Relaxed structures: YOI on HfNI

In the stack, the two sheets are strained by up to about 3% to share a cell.

The stack (Hf30I54N30O24Y24), relaxed in r2SCAN+rVV10:
162
Lattice="11.0733 0 0 -5.5367 16.3002 0 0 0 30.7825" pbc="T T F"
I 0 2.176 7.023
I 3.691 2.176 7.023
I 7.382 2.176 7.023
I -1.846 5.436 7.023
I 1.845 5.436 7.023
I 5.537 5.436 7.023
I 0 8.696 7.023
I 3.691 8.696 7.023
I 7.382 8.696 7.023
I -1.846 11.956 7.023
I 1.845 11.956 7.023
I 5.537 11.956 7.023
I -3.691 15.216 7.023
I 0 15.216 7.023
I 3.691 15.216 7.023
Hf 0.001 0.002 9.206
Hf 3.69 0.002 9.206
Hf 7.382 0.003 9.205
Hf 1.846 3.262 9.206
Hf 5.536 3.263 9.206
Hf 9.228 3.263 9.206
Hf 0 6.522 9.206
Hf 3.691 6.522 9.206
Hf 7.382 6.523 9.206
Hf -1.846 9.783 9.206
Hf 1.846 9.782 9.205
Hf 5.537 9.782 9.206
Hf -3.691 13.043 9.206
Hf 0 13.042 9.206
Hf 3.691 13.042 9.205
N 1.846 1.098 9.597
N 5.536 1.098 9.596
N 9.229 1.098 9.596
N 0.001 4.358 9.596
N 3.69 4.358 9.596
N 7.382 4.358 9.596
N -1.845 7.618 9.597
N 1.846 7.617 9.596
N 5.536 7.618 9.596
N -3.691 10.878 9.597
N 0 10.878 9.596
N 3.691 10.878 9.596
N -1.846 14.138 9.597
N 1.845 14.138 9.595
N 5.537 14.138 9.596
N 1.846 3.247 11.324
N 5.534 3.25 11.322
N 9.229 3.25 11.321
N 0 6.508 11.322
N 3.691 6.508 11.322
N 7.382 6.511 11.322
N -1.846 9.769 11.323
N 1.845 9.767 11.32
N 5.537 9.769 11.323
N -3.691 13.029 11.324
N -0.003 13.029 11.321
N 3.693 13.029 11.32
N -1.847 16.288 11.324
N 1.845 16.29 11.319
N 5.539 16.289 11.323
Hf 1.846 1.084 11.715
Hf 5.537 1.085 11.712
Hf 9.228 1.085 11.711
Hf 0 4.344 11.713
Hf 3.691 4.344 11.714
Hf 7.382 4.345 11.712
Hf -1.845 7.604 11.713
Hf 1.846 7.604 11.713
Hf 5.537 7.604 11.713
Hf -3.691 10.864 11.714
Hf 0 10.864 11.712
Hf 3.691 10.864 11.712
Hf -1.845 14.124 11.714
Hf 1.846 14.125 11.71
Hf 5.536 14.124 11.713
I -0.004 2.17 13.905
I 3.694 2.169 13.908
I 7.384 2.179 13.881
I -1.848 5.437 13.897
I 1.846 5.424 13.902
I 5.539 5.434 13.899
I 0.004 8.687 13.897
I 3.687 8.685 13.894
I 7.382 8.697 13.906
I 1.847 11.945 13.877
I -1.842 11.952 13.91
I 5.532 11.951 13.905
I -3.692 15.211 13.916
I 0.008 15.211 13.891
I 3.684 15.212 13.884
I 1.696 1.527 17.767
I 7.229 1.518 17.786
I -1.071 4.239 17.77
I 4.459 4.242 17.768
I 1.694 6.97 17.767
I 7.231 6.956 17.765
I -1.079 9.682 17.77
I 4.467 9.686 17.773
I -3.84 12.396 17.768
I 1.692 12.403 17.79
I -1.084 15.111 17.778
I 4.472 15.11 17.784
Y 4.461 1.528 19.683
Y 10 1.528 19.684
Y 1.694 4.244 19.682
Y 7.231 4.245 19.683
Y -1.074 6.962 19.682
Y 4.463 6.962 19.682
Y 1.694 9.678 19.683
Y 7.231 9.679 19.682
Y -1.075 12.396 19.683
Y 4.464 12.395 19.684
Y -3.842 15.112 19.683
Y 1.694 15.112 19.685
O 0.31 0.171 20.789
O 3.078 0.171 20.789
O 5.846 0.17 20.789
O 8.615 0.17 20.789
O 0.311 2.887 20.788
O 3.078 2.887 20.788
O 5.846 2.888 20.788
O 8.615 2.887 20.788
O 0.31 5.604 20.787
O 3.078 5.604 20.787
O 5.847 5.604 20.788
O 8.615 5.604 20.787
O -2.458 8.32 20.787
O 0.31 8.32 20.788
O 3.079 8.32 20.788
O 5.847 8.32 20.787
O -2.459 11.037 20.788
O 0.31 11.036 20.788
O 3.079 11.036 20.788
O 5.847 11.037 20.789
O -2.459 13.753 20.789
O 0.309 13.754 20.789
O 3.079 13.754 20.79
O 5.847 13.753 20.789
Y 1.694 1.528 21.894
Y 7.231 1.528 21.893
Y -1.074 4.245 21.893
Y 4.462 4.245 21.893
Y 1.694 6.962 21.893
Y 7.231 6.962 21.893
Y -1.074 9.679 21.893
Y 4.463 9.679 21.893
Y -3.842 12.395 21.894
Y 1.694 12.395 21.893
Y -1.074 15.112 21.893
Y 4.463 15.112 21.893
I 4.462 1.528 23.802
I 9.999 1.528 23.802
I 1.694 4.245 23.802
I 7.231 4.245 23.802
I -1.074 6.962 23.801
I 4.463 6.962 23.801
I 1.694 9.678 23.802
I 7.231 9.678 23.802
I -1.074 12.395 23.802
I 4.462 12.395 23.802
I -3.843 15.112 23.802
I 1.694 15.112 23.802
